Relaxed structures: I-4 Cu2ZnGeTe4(001) on F-43m BN(100)

2 cells of Cu2ZnGeTe4(001) on 10 of BN(100), with [110] along [02-1]; the film is strained by −4.8% and −4.8% in the plane and +5.7% along its normal. The learned potential PET-MAD placed the film on the substrate, for up to three pairs of terminations. DFT then relaxed up to 6 Å on each side of the interface, with the rest of the substrate held and the rest of the film rigid, and the same atoms of each slab alone.

The strained slab of I-4 Cu2ZnGeTe4(001) alone (16 Cu, 8 Ge, 32 Te and 8 Zn atoms), relaxed in r2SCAN+rVV10:
64
Lattice="-2.5531 7.6592 0 -7.6592 -2.5531 0 0 0 38.4" pbc="T T F"
Ge -6.167 0.99 7.425
Te -1.87 5.072 7.697
Te -3.63 0.59 7.754
Te -4.913 4.256 7.826
Te -7.509 -1.192 7.921
Cu -7.13 2.94 8.652
Zn -1.063 3.175 9.289
Zn -5.78 6.179 9.291
Cu -4.794 2.216 9.412
Cu -9.318 4.383 9.351
Te -7.725 5.454 10.945
Te -6.652 1.44 10.979
Te -2.918 2.82 11.034
Te -3.756 6.656 10.953
Cu -5.841 -0.358 12.553
Ge -2.014 0.918 12.552
Ge -7.12 3.471 12.552
Cu -3.288 4.748 12.553
Te -7.722 -0.933 14.136
Te -3.963 0.214 14.136
Te -9.069 2.767 14.136
Te -5.169 4.174 14.136
Cu -8.398 0.916 15.704
Zn -4.568 2.194 15.702
Zn -9.675 4.747 15.702
Cu -5.845 6.022 15.704
Te -6.548 1.591 17.273
Te -2.589 2.795 17.273
Te -7.695 5.348 17.273
Te -3.995 6.697 17.273
Ge -5.843 -0.359 18.855
Cu -2.011 0.918 18.855
Cu -7.117 3.471 18.855
Ge -3.29 4.747 18.855
Te -7.793 -1.062 20.439
Te -3.892 0.344 20.438
Te -8.998 2.897 20.438
Te -5.24 4.044 20.439
Zn -8.398 0.917 22.005
Cu -4.569 2.193 22.006
Cu -9.675 4.746 22.006
Zn -5.845 6.023 22.005
Te -6.419 1.519 23.576
Te -2.718 2.868 23.575
Te -7.824 5.421 23.575
Te -3.866 6.625 23.576
Cu -5.841 -0.358 25.158
Ge -2.014 0.918 25.157
Ge -7.12 3.471 25.157
Cu -3.288 4.748 25.158
Te -9.067 2.679 26.69
Te -5.192 4.261 26.675
Te -7.64 -1.017 26.765
Te -4.019 0.278 26.827
Cu -8.192 0.971 28.324
Zn -4.543 2.375 28.323
Zn -9.655 4.522 28.415
Cu -6.079 5.923 28.351
Cu -0.981 1.289 29.152
Te -6.514 1.944 29.966
Te -2.591 3.082 29.956
Te -4.213 6.698 29.991
Te -7.581 4.574 30.065
Ge -2.175 5.446 31.187

The interface (80 B, 16 Cu, 8 Ge, 80 N, 32 Te and 8 Zn atoms), relaxed in r2SCAN+rVV10:
224
Lattice="-2.5531 7.6592 0 -7.6592 -2.5531 0 0 0 53.76" pbc="T T F"
N -5.109 -1.272 6.625
N -7.662 1.281 6.625
N -2.555 1.281 6.625
N -5.109 3.834 6.625
N -2.556 6.387 6.625
B -6.102 -1.276 7.578
B -4.116 -1.275 7.578
B -8.655 1.277 7.578
B -6.669 1.278 7.578
B -3.549 1.277 7.578
B -1.563 1.278 7.578
B -9.222 3.831 7.578
B -6.102 3.83 7.578
B -4.116 3.831 7.578
B -3.549 6.383 7.578
N -6.384 0 8.404
N -3.83 0 8.404
N -1.278 0 8.404
N -8.937 2.553 8.404
N -6.383 2.553 8.404
N -3.831 2.553 8.404
N -1.277 2.553 8.404
N -8.936 5.106 8.404
N -6.384 5.106 8.404
N -3.83 5.106 8.404
B -7.659 -2.532 9.328
B -7.659 -0.02 9.328
B -5.106 0.021 9.328
B -2.553 -0.02 9.328
B -5.106 2.533 9.328
B -7.659 2.574 9.328
B -2.553 2.574 9.328
B -7.659 5.086 9.328
B -5.106 5.127 9.328
B -2.553 5.086 9.328
N -7.66 -1.277 10.218
N -5.107 -1.276 10.209
N -7.66 1.277 10.209
N -5.107 1.276 10.218
N -2.554 1.277 10.209
N -7.66 3.829 10.218
N -5.107 3.83 10.209
N -2.554 3.829 10.218
N -5.107 6.383 10.218
N -2.554 6.383 10.209
B -6.383 -1.276 11.118
B -3.83 -1.276 11.118
B -6.383 1.276 11.118
B -3.83 1.276 11.118
B -1.276 1.277 11.118
B -8.936 3.83 11.118
B -6.383 3.83 11.118
B -3.83 3.83 11.118
B -1.276 3.83 11.118
B -3.83 6.383 11.118
N -6.383 0 12.02
N -3.83 0 12.02
N -1.276 0 12.02
N -8.936 2.553 12.02
N -6.383 2.553 12.02
N -3.83 2.553 12.02
N -1.276 2.553 12.02
N -8.936 5.106 12.02
N -6.383 5.106 12.02
N -3.83 5.106 12.02
B -7.659 0 12.923
B -5.106 0 12.923
B -2.553 0 12.923
B 0 0 12.923
B -7.659 2.553 12.923
B -5.106 2.553 12.923
B -2.553 2.553 12.923
B -7.659 5.106 12.923
B -5.106 5.106 12.923
B -2.553 5.106 12.923
N -7.659 -1.276 13.826
N -5.106 -1.276 13.826
N -7.659 1.276 13.826
N -5.106 1.277 13.826
N -2.553 1.276 13.826
N -7.659 3.83 13.826
N -5.106 3.83 13.826
N -2.553 3.83 13.826
N -5.106 6.383 13.826
N -2.553 6.383 13.826
B -6.383 -1.276 14.728
B -3.83 -1.276 14.728
B -6.383 1.276 14.728
B -3.83 1.276 14.728
B -1.276 1.277 14.728
B -8.936 3.83 14.728
B -6.383 3.83 14.728
B -3.83 3.83 14.728
B -1.276 3.83 14.728
B -3.83 6.383 14.728
N -6.383 0 15.631
N -3.83 0 15.631
N -1.276 0 15.631
N -8.936 2.553 15.631
N -6.383 2.553 15.631
N -3.83 2.553 15.631
N -1.276 2.553 15.631
N -8.936 5.106 15.631
N -6.383 5.106 15.631
N -3.83 5.106 15.631
B -7.659 0 16.534
B -5.106 0 16.534
B -2.553 0 16.534
B 0 0 16.534
B -7.659 2.553 16.534
B -5.106 2.553 16.534
B -2.553 2.553 16.534
B -7.659 5.106 16.534
B -5.106 5.106 16.534
B -2.553 5.106 16.534
N -7.661 -1.279 17.44
N -5.109 -1.276 17.432
N -7.661 1.28 17.435
N -5.107 1.275 17.443
N -2.555 1.276 17.432
N -7.658 3.83 17.434
N -5.102 3.826 17.422
N -2.546 3.833 17.439
N -5.109 6.384 17.431
N -2.553 6.383 17.439
B -3.847 -1.271 18.317
B -6.403 1.273 18.338
B -3.812 1.28 18.338
B -1.292 1.273 18.345
B -6.361 3.825 18.313
B -3.836 3.83 18.33
B -3.819 6.382 18.336
B -6.378 -1.285 18.351
B -8.918 1.288 18.358
B -8.947 3.832 18.351
N -6.386 -0.003 19.248
N -6.372 2.571 19.248
N -3.827 2.555 19.246
N -6.376 5.108 19.224
N -3.842 5.083 19.227
N -3.837 -0.013 19.258
N -1.299 0.009 19.251
N -8.92 2.567 19.275
N -1.277 2.554 19.252
N -8.925 5.105 19.26
B -7.642 4.866 20.039
B -5.102 5.351 20.023
B -7.666 -0.278 20.093
B -2.563 -0.275 20.06
B -5.13 0.277 20.1
B -5.092 2.273 20.09
B -7.634 2.833 20.069
B -2.549 2.837 20.086
B -7.672 -2.402 20.223
B -2.554 4.95 20.21
N -7.655 -1.257 21.028
N -5.121 1.281 21.023
N -2.54 3.808 21.027
N -7.557 3.872 21.05
N -5.053 6.343 21.008
Cu -3.233 6.304 21.749
Ge -8.745 3.933 22.608
Te -2.766 0.956 23.561
Te -6.104 -1.354 23.705
Te -7.537 2.045 23.819
Te -3.652 3.676 23.868
Zn -0.637 0.826 25.128
Cu -4.159 -0.431 25.165
Zn -5.773 3.254 25.313
Cu -1.872 4.57 25.396
Te -6.418 5.279 26.796
Te -2.468 6.536 26.81
Te -4.988 1.309 26.87
Te -1.29 2.654 26.914
Ge -6.965 0.704 28.423
Cu -3.134 1.979 28.424
Cu -8.24 4.532 28.424
Ge -4.412 5.811 28.423
Te -6.356 -1.278 30.006
Te -2.465 0.133 30.007
Te -7.571 2.686 30.007
Te -3.803 3.828 30.006
Zn -4.412 -0.57 31.573
Cu -0.582 0.707 31.574
Cu -5.688 3.26 31.574
Zn -1.859 4.536 31.573
Te -5.118 1.375 33.144
Te -1.153 2.592 33.144
Te -6.259 5.145 33.144
Te -2.565 6.481 33.144
Cu -6.963 0.702 34.726
Ge -3.135 1.981 34.725
Ge -8.241 4.534 34.725
Cu -4.41 5.809 34.726
Te -6.295 -1.143 36.31
Te -2.527 -0.001 36.309
Te -7.633 2.552 36.309
Te -3.742 3.963 36.31
Cu -4.412 -0.57 37.877
Zn -0.583 0.706 37.876
Zn -5.689 3.259 37.876
Cu -1.859 4.537 37.877
Te -4.982 1.315 39.446
Te -1.288 2.651 39.446
Te -6.394 5.205 39.446
Te -2.429 6.421 39.446
Ge -6.965 0.704 41.028
Cu -3.134 1.979 41.029
Cu -8.24 4.532 41.029
Ge -4.412 5.811 41.028
Te -3.888 3.794 42.546
Te -6.239 -1.293 42.636
Te -2.393 0.185 42.56
Te -7.657 2.693 42.698
Cu -0.502 0.509 44.194
Cu -5.749 3.507 44.222
Zn -1.989 4.407 44.194
Zn -4.22 -0.451 44.285
Cu -6.642 -0.345 45.022
Te -1.383 2.421 45.826
Te -2.827 6.243 45.836
Te -5.249 1.549 45.861
Te -5.571 5.518 45.936
Ge -3.025 0.669 47.057
